Relaxed structures: amorphous SiO2/HfO2 with an oxide layer of 50% Ba and 50% Sn

Each slab has the added oxide between SiO2 below and HfO2 above. Learned potentials melted, quenched and relaxed it. DFT then relaxed only its middle, for up to 12 steps.

A slab (Ba4Hf24O108Si24Sn4), relaxed in r2SCAN:
164
Lattice="10.5 0 0 0 10.5 0 0 0 30" pbc="T T F"
O 0.076 7.246 5.323
O 2.615 6.814 5.499
O 3.907 4.44 5.904
O 7.717 6.801 5.853
O 5.443 2.107 5.99
O 6.523 4.466 6.041
O 1.752 9.341 5.965
O 3.986 0.092 6.149
O 5.176 6.732 6.142
Si 1.427 7.761 6.075
Si 3.738 6.014 6.332
Si 9.23 7.217 6.253
O 6.92 10.473 6.335
O 9.103 8.836 6.438
Si 5.208 3.607 6.467
Si 6.545 5.991 6.609
Si 5.449 0.635 6.669
Si 2.524 10.424 6.897
O 1.488 1.186 7.123
Si 8.323 10.082 7.106
O 9.348 0.839 7.308
O 10.342 3.313 7.337
O 9.539 5.99 7.297
O 1.266 7.563 7.692
Si 0.108 1.765 7.817
O 3.376 6.123 7.917
O 5.057 3.62 8.083
Si 10.142 4.735 8.117
O 5.37 0.556 8.289
O 6.45 5.825 8.259
O 2.964 9.984 8.416
O 7.96 9.428 8.533
O 1.083 5.178 8.728
Si 2.001 6.512 8.688
Si 5.653 4.68 9.146
Si 4.172 0.146 9.294
O 0.364 1.776 9.387
O 9.171 4.4 9.352
O 6.697 3.678 9.914
O 10.281 9.543 9.929
O 3.648 1.516 10.047
Si 8.708 9.044 9.95
O 8.72 7.419 10.124
O 4.662 5.303 10.231
O 2.01 7.122 10.18
Si 8.135 4.006 10.523
O 4.585 9.632 10.497
Sn 0.124 2.232 11.233
O 2.12 9.652 11.315
O 8.811 2.837 11.411
O 2.355 4.92 11.423
O 8.137 9.582 11.422
Si 0.52 9.73 11.387
O 7.895 5.281 11.463
Si 1.489 6.289 11.491
Si 8.877 6.536 11.491
Si 3.426 2.028 11.575
Si 3.977 4.874 11.634
O 10.415 5.95 11.554
Si 3.653 9.722 11.832
O 1.914 2.462 11.921
O 4.335 3.319 11.958
O 10.499 0.553 12.139
O 10.405 8.602 12.363
O 3.847 0.723 12.502
O 4.357 5.986 12.73
O 8.332 7.347 12.786
Si 8.825 8.909 12.801
O 1.959 7.004 12.853
O 4.023 8.639 12.948
Si 3.481 7.163 13.47
O 8.732 9.549 14.256
O 9.269 4.074 14.961
O 3.371 7.029 15.017
O 6.164 4.934 15.057
Ba 1.269 5.268 15.315
Ba 4.099 0.599 15.467
Sn 8.057 5.512 15.509
O 9.739 6.715 15.829
O 7.294 7.373 15.8
O 2.615 2.56 16.072
Hf 8.911 8.554 16.065
O 6.058 1.972 16.196
Ba 8.813 2.129 16.535
Sn 5.65 3.8 16.6
Ba 5.063 7.288 16.88
O 0.074 9.055 17.112
Si 1.769 2.583 17.416
O 7.457 4.556 17.35
O 4.112 4.772 17.354
O 3.791 9.556 17.41
O 7.824 9.6 17.385
O 0.772 3.919 17.479
O 0.747 1.322 17.566
Sn 0.495 10.08 18.683
O 2.639 2.805 18.824
O 5.761 0.727 19.137
O 9.13 3.296 19.135
O 5.753 3.391 19.075
O 2.167 5.679 19.243
O 5.71 5.907 19.242
O 9.224 5.896 19.191
O 5.779 8.637 19.182
Hf 4.146 9.932 19.249
O 9.255 0.435 19.263
Hf 0.308 4.587 19.337
Hf 7.373 9.974 19.272
Hf 3.991 4.543 19.401
O 2.214 0.133 19.473
Hf 7.471 4.58 19.465
O 0.5 8.303 20.037
O 3.713 8.316 20.446
O 7.8 8.452 20.541
Hf 2.25 1.814 20.71
Hf 9.265 1.934 20.713
Hf 5.729 2.068 20.71
O 0.622 3.168 20.683
Hf 2.172 7.095 20.691
Hf 9.313 7.212 20.709
Hf 5.72 7.253 20.66
O 3.944 3.172 20.922
O 7.461 3.2 20.978
O 4.05 0.652 21.148
O 7.473 0.679 21.122
O 3.986 5.911 21.137
O 7.475 5.96 21.136
O 0.461 0.746 21.236
O 0.45 5.908 21.186
O 2.237 1.831 22.825
O 5.728 1.831 22.824
O 9.234 1.827 22.822
O 2.241 7.079 22.805
O 5.724 7.079 22.807
O 9.234 7.073 22.803
O 2.236 4.549 23.017
O 9.235 4.544 23.008
O 5.736 4.55 23.017
O 2.238 9.803 23.007
O 5.734 9.804 23.007
O 9.236 9.799 23.001
Hf 0.487 0.416 23.3
Hf 3.986 0.422 23.305
Hf 7.486 0.417 23.3
Hf 0.486 5.66 23.291
Hf 3.985 5.666 23.296
Hf 7.486 5.661 23.291
Hf 2.236 3.079 24.412
Hf 5.735 3.08 24.411
Hf 9.236 3.077 24.408
Hf 2.238 8.326 24.392
Hf 5.734 8.328 24.393
Hf 9.236 8.325 24.387
O 0.485 1.779 24.78
O 3.985 1.784 24.787
O 7.486 1.781 24.777
O 0.482 4.225 24.829
O 3.986 4.229 24.83
O 7.489 4.226 24.83
O 0.487 7.029 24.759
O 3.984 7.034 24.771
O 7.484 7.032 24.758
O 0.484 9.47 24.817
O 3.986 9.476 24.824
O 7.488 9.472 24.819

A slab (Ba4Hf24O108Si24Sn4), relaxed in r2SCAN:
164
Lattice="10.5 0 0 0 10.5 0 0 0 30" pbc="T T F"
O 3.533 9.895 5.42
O 1.272 0.677 5.509
O 3.287 2.171 5.476
O 3.229 7.18 5.77
O 9.991 2.781 5.863
Si 2.821 0.724 6.023
O 2.45 4.68 5.987
O 9.232 0.253 6.212
O 5.011 3.895 6.164
Si 0.002 1.269 6.27
O 7.404 2.807 6.319
Si 3.462 3.5 6.383
Si 3.416 8.642 6.451
Si 2.376 6.126 6.681
Si 8.826 3.444 6.791
O 0.836 6.633 6.843
O 8.62 5.064 6.89
Si 6.089 3.212 7.167
O 1.993 8.897 7.247
O 7.237 9.408 7.338
O 4.726 8.61 7.384
Si 8.752 9.887 7.512
O 3.221 0.674 7.629
O 6.768 6.92 7.583
O 9.786 8.64 7.684
O 0.48 1.343 7.83
Si 0.744 7.982 7.773
O 5.498 1.942 7.989
O 3.233 3.182 7.982
Si 7.53 5.58 8.006
Si 6.188 8.374 8.002
O 6.457 4.384 8.219
O 3.021 6.167 8.196
O 9.069 2.975 8.333
Si 3.953 1.817 8.531
O 8.807 0.345 8.831
Si 9.789 1.639 8.89
O 1.093 7.898 9.367
O 8.23 5.899 9.45
O 6.077 8.487 9.616
O 3.776 1.817 10.112
O 10.26 1.887 10.367
Ba 2.824 4.74 10.36
Si 2.069 8.605 10.436
O 2.317 10.199 10.373
O 3.581 7.937 10.535
Si 5.029 8.636 10.835
Si 8.607 5.581 10.987
Si 3.414 0.607 11.198
O 8.834 4.001 11.16
O 4.833 10.218 11.165
O 9.943 6.415 11.388
Si 9.99 2.908 11.634
O 1.299 8.321 11.819
O 0.913 3.519 11.976
O 7.412 6.008 12.02
O 5.683 7.97 12.148
O 4.888 3.71 12.312
Si 0.465 7.095 12.437
O 3.097 1.135 12.62
Ba 6.76 1.744 12.683
O 9.276 2.028 12.78
O 1.649 6.015 12.853
Si 6.444 6.837 12.999
Si 4.77 4.366 13.728
O 5.298 5.928 13.732
O 10.22 7.656 13.735
Ba 1.104 1.772 14.03
O 7.159 7.47 14.287
O 3.253 4.526 14.394
Si 1.863 5.4 14.352
O 5.742 3.542 14.816
O 1.874 9.78 14.815
O 6.963 10.443 14.845
O 0.601 4.502 14.853
O 2.005 6.661 15.392
Sn 0.654 8.238 15.434
Sn 8.095 8.75 15.391
O 8.29 3.854 15.661
O 9.754 9.66 15.696
Si 6.735 3.67 16.141
O 4.137 9.991 16.133
Sn 9.75 5.052 16.225
O 9.517 7.023 16.17
Si 2.516 10.191 16.263
Ba 4.537 7.053 16.351
Sn 5.931 0.209 16.512
O 2.044 1.161 16.781
O 6.567 2.157 16.878
O 6.789 8.833 16.946
O 6.353 4.988 16.997
O 1.865 8.871 17.075
O 0.228 4.424 17.784
O 5.613 0.191 18.527
O 5.576 7.039 18.741
Hf 1.736 1.567 18.834
O 8.052 3.565 18.839
O 2.908 6.896 18.755
O 0.383 7.076 18.841
O 0.421 10.445 18.831
O 8.065 0.056 18.9
O 2.596 3.513 18.851
O 5.503 3.49 18.939
O 8.072 6.997 18.874
O 2.95 10.418 18.893
Hf 6.695 5.268 19.097
Hf 1.528 5.35 19.082
Hf 6.903 8.714 19.095
Hf 6.789 1.878 19.175
Hf 1.536 8.746 19.175
O 0.084 2.051 20.015
Hf 9.492 0.076 20.286
Hf 4.076 3.515 20.337
Hf 4.207 7.018 20.323
Hf 9.457 7.034 20.344
Hf 4.263 0.03 20.373
Hf 9.335 3.577 20.384
O 0.086 5.18 20.491
O 5.382 8.831 20.46
O 5.374 1.709 20.631
O 5.289 5.296 20.581
O 0.061 8.793 20.634
O 2.807 1.718 20.72
O 8.106 1.813 20.819
O 2.789 5.271 20.791
O 8.025 5.284 20.806
O 2.833 8.698 20.795
O 8.085 8.762 20.782
O 3.954 0.019 22.455
O 9.206 0.009 22.469
O 3.955 3.516 22.456
O 9.207 3.511 22.472
O 3.956 7.018 22.452
O 9.207 7.013 22.472
O 1.427 7.016 22.649
O 1.427 0.013 22.651
O 6.679 0.022 22.662
O 1.43 3.516 22.654
O 6.681 3.519 22.66
O 6.683 7.021 22.661
Hf 2.547 1.766 22.936
Hf 2.546 5.268 22.936
Hf 2.546 8.766 22.934
Hf 7.798 1.769 22.956
Hf 7.798 5.269 22.956
Hf 7.797 8.771 22.955
Hf 5.206 0.021 24.044
Hf 10.465 0.012 24.049
Hf 5.208 3.52 24.043
Hf 5.208 7.021 24.041
Hf 10.467 3.513 24.051
Hf 10.466 7.014 24.051
O 3.916 1.772 24.412
O 9.175 1.763 24.425
O 3.915 5.273 24.41
O 9.17 5.261 24.429
O 3.915 8.77 24.408
O 9.17 8.769 24.428
O 1.117 1.762 24.468
O 6.358 1.772 24.478
O 1.113 5.267 24.468
O 6.355 5.271 24.473
O 1.114 8.761 24.468
O 6.355 8.772 24.474

A slab (Ba4Hf24O108Si24Sn4), relaxed in r2SCAN:
164
Lattice="10.5 0 0 0 10.5 0 0 0 29" pbc="T T F"
O 6.418 1.572 5.131
O 4.098 6.416 5.132
O 6.151 4.342 5.157
O 1.29 6.825 5.176
O 8.534 3.008 5.304
O 9.166 7.465 5.276
O 7.341 9.453 5.438
O 0.769 2.7 5.703
Si 6.956 3.012 5.7
O 6.619 6.899 5.708
O 4.811 10.078 5.696
O 10.021 4.987 5.766
Si 5.498 5.743 5.764
Si 6.309 0.128 5.89
Si 10.364 6.546 5.906
Si 2.75 7.057 5.871
Si 7.791 7.989 5.991
Si 9.867 3.431 6.111
O 2.774 8.665 6.102
O 2.642 0.963 6.161
Si 3.431 10.082 6.525
Si 2.055 2.389 6.659
O 3.116 3.634 6.679
O 6.863 2.955 7.333
O 5.06 5.32 7.271
O 2.64 6.227 7.265
O 6.517 0.387 7.475
O 10.346 6.828 7.517
Si 3.524 4.917 7.624
O 8.091 8.083 7.598
O 9.66 3.035 7.686
O 3.594 10.123 8.131
O 1.585 2.335 8.217
Si 6.589 1.735 8.361
Si 9.029 7.041 8.437
O 8.13 5.674 8.611
O 5.024 2.058 8.807
Si 0.323 3.036 8.978
O 3.502 4.386 9.119
O 7.49 1.526 9.652
Si 4.65 3.365 9.681
O 4.066 8.127 9.724
Si 3.389 9.599 9.652
O 6.066 4.099 9.761
O 0.935 4.427 9.824
Si 7.127 5.303 9.857
O 9.414 7.609 9.867
O 6.218 6.622 10.04
O 10.296 2.015 10.114
O 1.846 9.467 10.213
O 4.093 0.144 10.642
Si 4.828 7.108 10.729
O 3.86 2.855 10.995
O 7.062 9.818 10.998
Si 7.263 0.913 11.141
O 8.013 4.825 11.123
Sn 1.863 5.312 11.142
O 3.893 5.825 11.09
Si 9.391 7.543 11.477
Si 4.258 1.397 11.644
Si 1.359 8.854 11.632
Si 10.082 1.924 11.739
O 1.8 7.24 11.675
O 5.903 1.532 11.831
O 10.039 6.104 11.94
O 10.245 8.849 11.904
O 8.548 1.377 11.994
O 5.352 7.952 12.006
O 10.1 3.497 12.216
O 7.931 7.631 12.155
Si 6.744 8.788 12.242
Si 9.098 4.782 12.356
O 0.646 1.024 12.485
O 3.467 1.315 12.995
O 2.095 9.225 13.044
O 2.009 5.099 13.244
O 6.761 9.516 13.612
O 8.433 4.87 13.751
Sn 2.014 7.173 13.947
Sn 1.848 0.57 14.141
Ba 5.913 5.4 14.26
O 3.837 7.354 14.54
Ba 5.652 1.33 14.639
O 1.332 2.413 14.946
Sn 2.537 3.958 15.025
O 4.377 3.572 15.095
O 0.536 7.284 15.156
O 3.443 10.368 15.206
Ba 8.486 8.532 15.392
O 0.663 10.254 15.497
O 6.882 3.304 15.738
Ba 9.411 3.467 15.916
Hf 4.327 8.796 15.935
O 6.454 6.911 16.044
O 2.137 5.441 16.217
O 5.994 9.94 16.172
O 2.516 8.506 17.116
Hf 1.061 6.786 17.29
O 10.075 5.458 17.436
O 10.237 1.304 17.528
Hf 6.106 3.331 17.511
Hf 0.908 10.182 17.506
O 4.917 1.577 17.596
O 4.948 5.097 17.64
O 10.306 8.493 17.562
O 7.541 8.598 17.782
O 4.967 8.412 17.865
O 7.459 1.763 18.044
Hf 6.37 6.708 18.014
O 7.475 4.719 18.136
Hf 6.392 10.374 18.153
O 2.635 3.289 18.776
O 2.554 10.468 18.759
O 2.474 6.629 18.863
Hf 3.507 8.461 19.139
Hf 9.13 1.407 19.18
Hf 3.699 1.65 19.18
Hf 3.682 4.949 19.178
Hf 9.134 5.213 19.196
Hf 8.969 8.542 19.227
O 7.819 6.809 19.468
O 9.846 3.311 19.615
O 10.396 10.216 19.592
O 7.863 10.297 19.572
O 5.07 3.305 19.674
O 4.938 6.777 19.691
O 10.359 6.851 19.663
O 4.984 10.299 19.659
O 3.837 1.547 21.311
O 9.087 1.547 21.314
O 3.837 5.049 21.311
O 9.087 5.048 21.313
O 3.838 8.547 21.311
O 9.088 8.546 21.313
O 1.115 1.544 21.513
O 6.366 1.546 21.509
O 1.115 5.044 21.512
O 6.366 5.045 21.508
O 1.116 8.545 21.51
O 6.365 8.547 21.508
Hf 0.003 3.294 21.799
Hf 5.254 3.297 21.794
Hf 0.003 6.794 21.799
Hf 5.253 6.796 21.794
Hf 0.005 10.293 21.798
Hf 5.255 10.298 21.795
Hf 2.591 1.544 22.898
Hf 7.84 1.545 22.899
Hf 2.591 5.043 22.898
Hf 7.84 5.045 22.899
Hf 2.592 8.543 22.897
Hf 7.839 8.546 22.898
O 1.445 3.294 23.326
O 3.886 3.296 23.267
O 6.695 3.297 23.322
O 9.136 3.297 23.272
O 1.447 6.794 23.323
O 3.887 6.796 23.27
O 6.695 6.797 23.32
O 9.136 6.796 23.273
O 1.446 10.293 23.324
O 3.888 10.296 23.268
O 6.695 10.297 23.32
O 9.136 10.295 23.271

A slab (Ba4Hf24O108Si24Sn4), relaxed in r2SCAN:
164
Lattice="10.5 0 0 0 10.5 0 0 0 29" pbc="T T F"
O 2.559 4.74 5.102
O 4.433 6.752 5.115
O 5.259 4.156 5.171
O 10.474 4.151 5.439
Si 4.066 5.213 5.55
O 2.59 8.597 5.548
O 5.133 9.379 5.611
O 5.955 1.586 5.656
O 7.864 3.404 5.849
O 10.284 9.016 5.827
Si 6.244 3.152 6.036
Si 4.122 8.143 5.955
Si 1.242 4.993 6.053
O 0.971 6.608 6.085
O 7.634 10.082 6.113
Si 6.064 0.06 6.27
Si 1.165 8.214 6.256
Si 9.262 3.897 6.514
Si 8.955 9.348 6.752
O 3.843 5.244 7.149
O 9.126 5.378 7.155
O 8.441 7.936 7.326
O 5.896 3.523 7.582
O 1.379 4.453 7.605
O 4.256 7.725 7.553
O 9.848 2.943 7.728
O 5.434 0.229 7.77
O 1.408 8.662 7.789
O 6.817 6.023 7.929
Si 8.358 6.497 8.006
O 9.446 10.3 7.966
Si 3.867 6.323 8.342
Si 6.134 4.733 8.643
Si 0.545 3.571 8.702
Si 5.849 0.901 9.205
O 7.458 1.103 9.152
O 2.562 6.739 9.235
O 1.7 2.632 9.303
Si 1.914 8.288 9.263
Si 8.716 0.116 9.403
O 4.861 5.505 9.376
O 8.886 6.407 9.518
O 3.129 9.262 9.603
O 5.207 2.226 9.712
O 7.316 4.264 9.726
O 10.153 4.205 9.919
O 8.075 9.269 10.029
Si 8.747 4.943 10.217
O 0.774 8.29 10.424
O 9.672 0.857 10.511
O 5.448 10.205 10.492
Si 2.498 2.446 10.731
O 3.199 0.985 10.835
Si 3.766 10.001 10.91
O 3.379 3.68 11.224
O 6.704 7.15 11.552
O 1.269 2.215 11.746
Sn 6.965 9.187 11.689
O 8.536 5.166 11.806
Ba 3.367 6.208 11.904
Si 0.119 8.347 11.928
Ba 5.697 2.997 11.986
O 9.095 7.809 12.014
Si 9.556 0.688 12.15
O 3.592 9.065 12.169
Si 8.011 6.615 12.361
O 7.977 0.339 12.459
O 0.05 9.889 12.491
O 0.99 7.393 12.898
O 0.899 4.433 13.043
O 9.883 1.941 13.18
Si 0.818 2.82 13.151
O 6.279 8.981 13.54
O 4.403 1.391 13.577
O 7.893 6.523 13.945
O 5.129 5.999 14.038
O 1.847 2.204 14.31
O 3.959 3.819 14.433
Sn 0.647 5.963 14.395
Si 3.487 2.267 14.55
O 2.63 6.088 14.518
Ba 2.454 9.278 14.611
Sn 6.279 7.417 14.897
Si 3.987 5.339 15.025
Ba 6.489 0.505 15.159
O 10.021 4.526 15.155
O 0.451 7.419 15.732
O 4.472 8.136 15.83
O 3.833 1.731 16.04
O 7.105 8.64 16.245
O 7.348 2.943 16.279
Sn 8.464 4.62 16.255
O 7.068 5.993 16.384
O 4.21 5.505 16.582
Hf 3.85 7.341 17.538
O 2.188 8.749 17.486
O 9.268 6.13 17.718
O 5.831 0.903 17.833
O 9.406 3.567 17.8
Hf 7.64 7.534 17.819
Hf 0.5 7.586 17.781
O 9.305 8.751 17.788
O 2.027 0.928 17.897
O 2.063 6.228 17.865
O 9.187 1.079 18.003
Hf 3.911 2.088 17.988
Hf 7.435 2.288 18.228
O 2.365 3.391 18.261
O 5.69 6.935 18.328
Hf 0.491 2.256 18.413
O 5.256 3.472 18.49
O 4.109 8.963 19.106
O 7.339 9.022 19.29
Hf 2.263 9.977 19.251
Hf 9.226 10.062 19.349
Hf 9.266 4.939 19.436
Hf 2.059 5.009 19.425
Hf 5.813 5.19 19.392
Hf 5.715 10.156 19.448
O 7.51 3.835 19.478
O 0.55 8.967 19.48
O 3.947 0.996 19.8
O 0.41 3.699 19.807
O 0.407 6.268 19.824
O 7.61 6.282 19.842
O 0.424 0.961 19.915
O 7.429 0.999 19.914
O 3.902 5.848 19.855
O 2.209 5.049 21.524
O 5.711 5.049 21.524
O 9.212 5.049 21.523
O 2.211 10.298 21.526
O 5.709 10.299 21.526
O 9.213 10.298 21.526
O 2.211 2.324 21.718
O 5.711 2.324 21.72
O 9.208 2.324 21.718
O 2.21 7.575 21.716
O 5.71 7.575 21.719
O 9.21 7.575 21.718
Hf 0.459 1.209 22.007
Hf 3.96 1.209 22.009
Hf 7.459 1.21 22.009
Hf 0.459 6.459 22.006
Hf 3.96 6.46 22.006
Hf 7.46 6.46 22.007
Hf 2.211 3.795 23.107
Hf 5.711 3.796 23.107
Hf 9.21 3.796 23.107
Hf 2.21 9.045 23.108
Hf 5.711 9.046 23.109
Hf 9.211 9.045 23.109
O 0.459 2.648 23.53
O 3.96 2.648 23.533
O 7.46 2.647 23.536
O 0.459 5.09 23.48
O 3.959 5.089 23.48
O 7.462 5.089 23.48
O 0.461 7.897 23.532
O 3.959 7.897 23.532
O 7.461 7.897 23.534
O 0.461 10.34 23.483
O 3.96 10.339 23.484
O 7.46 10.338 23.483

A slab (Ba4Hf24O108Si24Sn4), relaxed in r2SCAN:
164
Lattice="10.5 0 0 0 10.5 0 0 0 30" pbc="T T F"
O 8.712 0.802 5.48
O 3.571 0.845 5.647
O 0.924 1.578 5.594
O 3.072 6.178 5.635
O 9.361 3.34 5.722
O 2.744 3.464 5.735
O 8.337 8.736 5.921
O 6.132 10.405 5.878
O 0.664 5.128 6.043
Si 9.87 1.815 6.059
O 8.807 6.131 6.131
O 4.128 8.732 6.105
Si 2.43 1.911 6.163
Si 7.721 10.218 6.223
Si 2.249 4.91 6.284
Si 4.583 10.281 6.404
Si 9.651 4.77 6.465
Si 3.612 7.319 6.692
Si 8.448 7.494 6.961
O 4.711 6.505 7.57
O 9.931 1.533 7.663
O 7.008 7.413 7.655
O 2.352 7.602 7.701
O 2.51 1.845 7.791
O 7.852 10.403 7.836
O 2.392 4.998 7.909
O 4.439 0.126 8.007
O 9.295 4.494 8.038
O 9.434 7.773 8.239
O 7.606 2.42 8.332
O 6.715 4.896 8.42
Si 6.062 6.389 8.43
Si 8.604 1.15 8.517
Si 2.115 6.365 8.74
Si 3.667 1.329 8.809
Si 7.96 3.932 8.79
O 4.771 2.489 9.185
O 0.674 6.293 9.422
Si 9.965 7.406 9.712
O 5.716 7.036 9.908
O 4.557 4.818 10.049
O 2.884 0.675 10.077
O 8.821 0.744 10.078
O 3.023 6.785 10.2
O 0.394 8.713 10.22
O 8.317 4.041 10.337
Si 4.242 3.328 10.517
O 2.613 3.141 10.585
O 8.755 7.01 10.624
Si 4.544 6.262 10.708
O 0.512 1.685 11.016
Si 2.105 1.686 11.099
Si 9.549 1.218 11.449
Sn 1.727 8.096 11.504
Si 8.555 3.997 11.919
O 4.757 3.011 12.005
O 3.333 8.98 12.007
O 8.636 2.349 12.169
Ba 7.587 8.556 12.151
O 4.954 6.166 12.26
O 0.529 6.991 12.449
O 9.611 0.045 12.583
O 2.631 1.335 12.593
O 7.121 4.401 12.614
O 9.831 4.598 12.583
O 5.831 10.181 13.005
O 2.207 4.538 13.171
Si 5.956 5.325 13.279
Sn 3.942 10.33 13.379
Sn 3.466 3.132 13.705
Sn 0.62 5.556 13.821
O 6.81 6.542 13.96
Si 10.14 0.202 14.178
Ba 6.832 1.876 14.164
O 0.486 1.592 14.27
O 5.103 4.421 14.321
O 0.541 9.378 14.375
O 4.349 1.494 14.515
O 9.388 5.999 14.912
O 1.673 6.949 14.932
O 3.07 9.354 14.921
O 8.847 0.369 15.111
Si 7.978 6.82 15.109
O 8.238 8.389 15.059
Si 1.673 8.527 15.241
O 2.47 2.978 15.493
O 0.031 3.912 15.5
Si 0.911 2.529 15.563
O 7.518 6.025 16.425
Hf 7.866 9.754 16.594
O 6.474 0.823 16.674
Hf 9.163 4.797 16.792
O 1.369 8.779 16.822
O 0.736 1.602 16.858
O 6.31 8.548 16.868
Ba 3.408 0.732 17.017
Ba 5.215 5 17.026
O 7.64 3.511 17.117
O 10.011 6.342 17.915
O 8.826 8.874 18.126
O 8.704 0.949 18.184
Hf 6.9 1.984 18.17
O 10.17 3.741 18.355
O 4.1 6.847 18.445
Hf 0.293 8.411 18.435
O 5.013 2.893 18.574
Hf 5.69 8.021 18.612
O 4.78 9.905 18.659
Hf 0.255 1.74 18.861
O 6.835 6.399 19.099
O 0.402 10.226 19.111
O 2.134 2.174 19.26
Hf 0.404 5.301 19.398
O 1.397 7.188 19.625
O 2.255 4.768 19.772
O 6.923 0.928 19.969
Hf 8.707 10.312 20.025
Hf 3.634 3.189 20.127
O 6.968 8.83 20.19
Hf 3.282 6.614 20.266
Hf 8.124 6.999 20.424
Hf 5.329 10.286 20.455
O 9.541 8.436 20.639
O 9.721 1.43 20.674
O 9.471 5.412 20.701
O 4.458 5.02 20.785
O 4.423 8.334 20.752
O 4.382 1.473 20.851
O 3.054 3.244 22.429
O 8.308 3.262 22.429
O 3.059 6.733 22.435
O 8.311 6.762 22.427
O 3.053 10.257 22.438
O 8.306 10.251 22.437
O 0.331 3.255 22.631
O 5.583 3.253 22.616
O 5.584 6.75 22.618
O 0.338 6.756 22.627
O 0.332 10.253 22.643
O 5.578 10.254 22.632
Hf 4.462 1.505 22.919
Hf 9.719 1.505 22.921
Hf 4.463 5 22.913
Hf 9.718 5.008 22.914
Hf 4.47 8.499 22.916
Hf 9.718 8.503 22.926
Hf 1.802 3.251 24.018
Hf 7.047 3.257 24.009
Hf 1.802 6.747 24.02
Hf 7.052 6.753 24.009
Hf 1.803 10.251 24.026
Hf 7.05 10.255 24.017
O 3.093 1.504 24.395
O 5.9 1.51 24.442
O 8.338 1.512 24.383
O 0.649 5.006 24.447
O 3.092 4.991 24.389
O 5.897 5.004 24.438
O 8.339 5.012 24.38
O 3.094 8.495 24.383
O 5.903 8.501 24.441
O 8.342 8.504 24.392
O 0.652 1.506 24.451
O 0.654 8.498 24.456

A slab (Ba4Hf24O108Si24Sn4), relaxed in r2SCAN:
164
Lattice="10.5 0 0 0 10.5 0 0 0 30" pbc="T T F"
O 4.519 5.859 5.437
O 4.384 8.617 5.539
O 6.736 7.377 5.576
O 4.951 3.143 5.771
O 8.844 5.83 5.914
O 5.227 0.574 5.973
Si 5.155 7.275 5.96
O 8.979 3.137 6.113
O 2.621 10.382 6.226
O 0.638 4.596 6.37
Si 4.517 4.554 6.428
Si 4.161 9.939 6.445
Si 8.043 7.101 6.511
O 8.569 0.456 6.619
Si 9.541 4.578 6.63
O 9.036 8.365 6.573
O 1.422 2.11 6.681
Si 5.426 1.963 6.788
Si 8.461 1.982 7.135
O 3.075 4.313 7.121
Si 1.624 3.633 7.235
Si 1.598 0.597 7.261
O 6.899 2.22 7.354
Si 9.264 9.726 7.409
O 5.689 4.797 7.535
O 0.322 10.137 7.454
O 5.017 7.252 7.586
O 7.51 6.721 8.008
O 4.508 1.939 8.142
O 4.37 9.854 8.085
O 9.303 4.631 8.263
Si 6.006 6.187 8.307
O 9.339 2.092 8.516
O 2.257 0.732 8.74
O 1.1 3.578 8.788
Si 3.866 0.668 8.926
O 8.564 9.489 8.877
Si 10.008 3.449 9.148
O 5.764 6.102 9.878
O 4.336 0.58 10.458
Si 8.18 9.427 10.469
O 6.777 8.524 10.629
O 9.644 3.695 10.688
Si 6.484 6.99 11.04
O 8.013 0.367 11.058
Ba 7.062 2.529 11.098
O 7.933 6.295 11.254
O 9.336 8.514 11.261
O 1.498 4.151 11.528
O 10.39 6.107 11.923
Si 3.821 0.692 12.044
O 3.121 2.159 12.015
Si 10.465 4.462 11.953
O 4.218 4.57 12.032
Si 9.114 7.093 12.014
Si 2.834 3.716 12.358
O 5.607 6.763 12.377
O 3.026 10.011 12.697
O 5.287 0.81 12.871
Si 5.362 5.236 13.036
O 6.82 4.525 13.117
O 9.69 3.917 13.234
O 8.714 7.452 13.561
O 7.368 1.997 13.838
O 2.319 3.99 13.841
Si 5.787 1.765 14.095
O 4.909 3.094 14.077
Ba 1.185 9.053 14.213
O 4.77 5.605 14.491
Sn 8.205 3.672 14.589
O 3.056 7.598 14.993
Ba 5.258 9.024 14.982
Si 8.773 7.075 15.171
Sn 3.407 3.357 15.347
O 2.423 1.664 15.39
O 8.271 5.506 15.45
O 5.5 1.155 15.57
Si 3.765 6.314 15.594
O 10.247 7.307 15.691
O 9.581 2.845 15.84
O 7.523 7.723 16.024
O 2.842 5.105 16.15
O 6.905 3.532 16.491
O 0.422 0.185 16.622
O 4.898 6.732 16.685
Si 6.094 2.102 16.906
O 7.385 0.964 16.955
O 4.498 2.9 17.016
O 3.708 9.802 17.029
Sn 2.332 0.742 17.085
Sn 9.304 1.294 17.061
Ba 0.331 5.04 17.136
Hf 6.778 6.001 17.087
O 8.403 5.301 18.29
O 2.459 2.154 18.558
O 6.456 7.292 18.629
O 6.004 2.145 18.673
O 9.157 2.48 18.729
O 5.765 4.804 18.681
O 2.457 4.885 18.71
O 9.264 10.314 18.697
O 2.116 7.698 18.847
O 9.294 7.766 18.846
O 5.744 9.84 18.941
O 2.017 10.209 18.856
Hf 3.943 3.689 19.005
Hf 3.813 9.066 18.999
Hf 7.502 3.693 19.166
Hf 7.582 8.985 19.186
Hf 0.427 8.933 19.267
O 0.333 5.315 20.056
Hf 2.197 6.175 20.225
Hf 5.748 6.268 20.339
Hf 9.184 6.304 20.294
Hf 5.742 0.91 20.359
Hf 2.12 1.184 20.385
Hf 9.308 1.189 20.393
O 3.883 10.453 20.479
O 4.058 5.148 20.568
O 4.181 7.706 20.561
O 7.556 10.454 20.602
O 4.019 2.457 20.697
O 7.5 5.108 20.654
O 0.411 10.39 20.676
O 0.509 2.391 20.833
O 7.498 2.453 20.809
O 0.461 7.708 20.838
O 7.494 7.766 20.82
O 2.258 6.561 22.437
O 5.751 6.556 22.441
O 9.25 6.558 22.438
O 2.261 1.305 22.462
O 5.754 1.303 22.463
O 9.248 1.303 22.464
O 2.258 3.832 22.647
O 2.26 9.088 22.635
O 5.763 9.086 22.638
O 9.258 9.086 22.636
O 5.753 3.829 22.657
O 9.254 3.829 22.653
Hf 0.506 2.717 22.945
Hf 4.005 2.714 22.949
Hf 0.509 7.971 22.916
Hf 4.01 7.969 22.917
Hf 7.508 7.968 22.92
Hf 7.503 2.715 22.951
Hf 2.261 0.047 24.04
Hf 5.761 0.047 24.042
Hf 9.258 0.047 24.041
Hf 2.257 5.309 24.026
Hf 5.754 5.309 24.033
Hf 9.255 5.309 24.028
O 0.508 1.343 24.415
O 4.007 1.341 24.424
O 7.503 1.343 24.425
O 0.505 6.601 24.387
O 4.003 6.601 24.395
O 7.503 6.602 24.396
O 0.508 4.162 24.462
O 4.002 4.159 24.47
O 7.506 4.162 24.468
O 0.51 9.399 24.454
O 4.011 9.397 24.454
O 7.512 9.398 24.459
